Relaxed structures: Ba6MgZnO8

In Ba6MgZnO8, every O atom was replaced by S or Se. Each began in the structure of Ba6MgZnO8, and the atoms and the lattice relaxed within its symmetry.

Ba6MgZnO8 (R32), relaxed in HSE06 (our DFT code):
{"group": "R32", "cell": {"a": 7.933, "c": 16.462}, "sites": [["Ba", "9d", 0, 0.4161, 0], ["Ba", "9e", 0, 0.5891, 0.5], ["Mg", "3a", 0, 0, 0], ["O", "6c", 0, 0, 0.2482], ["O", "9d", 0, 0.763, 0], ["O", "9e", 0, 0.2372, 0.5], ["Zn", "3b", 0, 0, 0.5]]}

Ba6MgZnO8 (R32), relaxed in LDA (GPAW):
{"group": "R32", "cell": {"a": 7.822, "c": 16.156}, "sites": [["Ba", "9d", 0, 0.4152, 0], ["Ba", "9e", 0, 0.5902, 0.5], ["Mg", "3a", 0, 0, 0], ["O", "6c", 0, 0, 0.2479], ["O", "9d", 0, 0.7611, 0], ["O", "9e", 0, 0.2369, 0.5], ["Zn", "3b", 0, 0, 0.5]]}

Ba6MgZnO8 (R32), relaxed in SG4 (VASP):
{"group": "R32", "cell": {"a": 7.873, "c": 16.284}, "sites": [["Ba", "9d", 0, 0.4165, 0], ["Ba", "9e", 0, 0.5894, 0.5], ["Mg", "3a", 0, 0, 0], ["O", "6c", 0, 0, 0.248], ["O", "9d", 0, 0.7602, 0], ["O", "9e", 0, 0.2395, 0.5], ["Zn", "3b", 0, 0, 0.5]]}

Ba6MgZnO8 (R32), relaxed in r2SCAN+rVV10 (our DFT code):
{"group": "R32", "cell": {"a": 7.917, "c": 16.339}, "sites": [["Ba", "9d", 0, 0.4161, 0], ["Ba", "9e", 0, 0.5894, 0.5], ["Mg", "3a", 0, 0, 0], ["O", "6c", 0, 0, 0.248], ["O", "9d", 0, 0.7626, 0], ["O", "9e", 0, 0.2371, 0.5], ["Zn", "3b", 0, 0, 0.5]]}

Ba6MgZnO8 (R32), relaxed in HISS+SOC (our DFT code):
{"group": "R32", "cell": {"a": 7.909, "c": 16.393}, "sites": [["Ba", "9d", 0, 0.4161, 0], ["Ba", "9e", 0, 0.5888, 0.5], ["Mg", "3a", 0, 0, 0], ["O", "6c", 0, 0, 0.2482], ["O", "9d", 0, 0.7634, 0], ["O", "9e", 0, 0.2362, 0.5], ["Zn", "3b", 0, 0, 0.5]]}

Ba6MgZnS8 (R32), relaxed in PBEsol (our DFT code):
{"group": "R32", "cell": {"a": 9.163, "c": 18.718}, "sites": [["Ba", "9d", 0, 0.4046, 0], ["Ba", "9e", 0, 0.5996, 0.5], ["Mg", "3a", 0, 0, 0], ["S", "6c", 0, 0, 0.2475], ["S", "9d", 0, 0.7468, 0], ["S", "9e", 0, 0.244, 0.5], ["Zn", "3b", 0, 0, 0.5]]}

Ba6MgZnS8 (R32), relaxed in r2SCAN (our DFT code):
{"group": "R32", "cell": {"a": 9.308, "c": 18.983}, "sites": [["Ba", "9d", 0, 0.4058, 0], ["Ba", "9e", 0, 0.599, 0.5], ["Mg", "3a", 0, 0, 0], ["S", "6c", 0, 0, 0.2476], ["S", "9d", 0, 0.7505, 0], ["S", "9e", 0, 0.241, 0.5], ["Zn", "3b", 0, 0, 0.5]]}

Ba6MgZnS8 (R32), relaxed in r2SCAN+rVV10 (our DFT code):
{"group": "R32", "cell": {"a": 9.26, "c": 18.854}, "sites": [["Ba", "9d", 0, 0.4057, 0], ["Ba", "9e", 0, 0.5986, 0.5], ["Mg", "3a", 0, 0, 0], ["S", "6c", 0, 0, 0.2477], ["S", "9d", 0, 0.7497, 0], ["S", "9e", 0, 0.2419, 0.5], ["Zn", "3b", 0, 0, 0.5]]}

Ba6MgZnS8 (R32), relaxed in HISS+SOC (our DFT code):
{"group": "R32", "cell": {"a": 9.269, "c": 18.909}, "sites": [["Ba", "9d", 0, 0.4059, 0], ["Ba", "9e", 0, 0.5986, 0.5], ["Mg", "3a", 0, 0, 0], ["S", "6c", 0, 0, 0.2476], ["S", "9d", 0, 0.7505, 0], ["S", "9e", 0, 0.2416, 0.5], ["Zn", "3b", 0, 0, 0.5]]}

Ba6MgZnSe8 (R32), relaxed in PBEsol (our DFT code):
{"group": "R32", "cell": {"a": 9.516, "c": 19.381}, "sites": [["Ba", "9d", 0, 0.4021, 0], ["Ba", "9e", 0, 0.6016, 0.5], ["Mg", "3a", 0, 0, 0], ["Se", "6c", 0, 0, 0.2475], ["Se", "9d", 0, 0.7435, 0], ["Se", "9e", 0, 0.2475, 0.5], ["Zn", "3b", 0, 0, 0.5]]}

Ba6MgZnSe8 (R32), relaxed in r2SCAN (our DFT code):
{"group": "R32", "cell": {"a": 9.67, "c": 19.654}, "sites": [["Ba", "9d", 0, 0.4036, 0], ["Ba", "9e", 0, 0.6008, 0.5], ["Mg", "3a", 0, 0, 0], ["Se", "6c", 0, 0, 0.2476], ["Se", "9d", 0, 0.7474, 0], ["Se", "9e", 0, 0.2443, 0.5], ["Zn", "3b", 0, 0, 0.5]]}

Ba6MgZnSe8 (R32), relaxed in LDA (GPAW):
{"group": "R32", "cell": {"a": 9.436, "c": 19.23}, "sites": [["Ba", "9d", 0, 0.4019, 0], ["Ba", "9e", 0, 0.6011, 0.5], ["Mg", "3a", 0, 0, 0], ["Se", "6c", 0, 0, 0.2477], ["Se", "9d", 0, 0.7436, 0], ["Se", "9e", 0, 0.2471, 0.5], ["Zn", "3b", 0, 0, 0.5]]}

Ba6MgZnSe8 (R32), relaxed in SG4 (VASP):
{"group": "R32", "cell": {"a": 9.504, "c": 19.381}, "sites": [["Ba", "9d", 0, 0.4018, 0], ["Ba", "9e", 0, 0.6017, 0.5], ["Mg", "3a", 0, 0, 0], ["Se", "6c", 0, 0, 0.2476], ["Se", "9d", 0, 0.743, 0], ["Se", "9e", 0, 0.2483, 0.5], ["Zn", "3b", 0, 0, 0.5]]}

Ba6MgZnSe8 (R32), relaxed in r2SCAN+rVV10 (our DFT code):
{"group": "R32", "cell": {"a": 9.613, "c": 19.508}, "sites": [["Ba", "9d", 0, 0.4035, 0], ["Ba", "9e", 0, 0.6004, 0.5], ["Mg", "3a", 0, 0, 0], ["Se", "6c", 0, 0, 0.2477], ["Se", "9d", 0, 0.7465, 0], ["Se", "9e", 0, 0.2452, 0.5], ["Zn", "3b", 0, 0, 0.5]]}

Ba6MgZnSe8 (R32), relaxed in HISS+SOC (our DFT code):
{"group": "R32", "cell": {"a": 9.638, "c": 19.595}, "sites": [["Ba", "9d", 0, 0.4036, 0], ["Ba", "9e", 0, 0.6005, 0.5], ["Mg", "3a", 0, 0, 0], ["Se", "6c", 0, 0, 0.2476], ["Se", "9d", 0, 0.7474, 0], ["Se", "9e", 0, 0.2447, 0.5], ["Zn", "3b", 0, 0, 0.5]]}
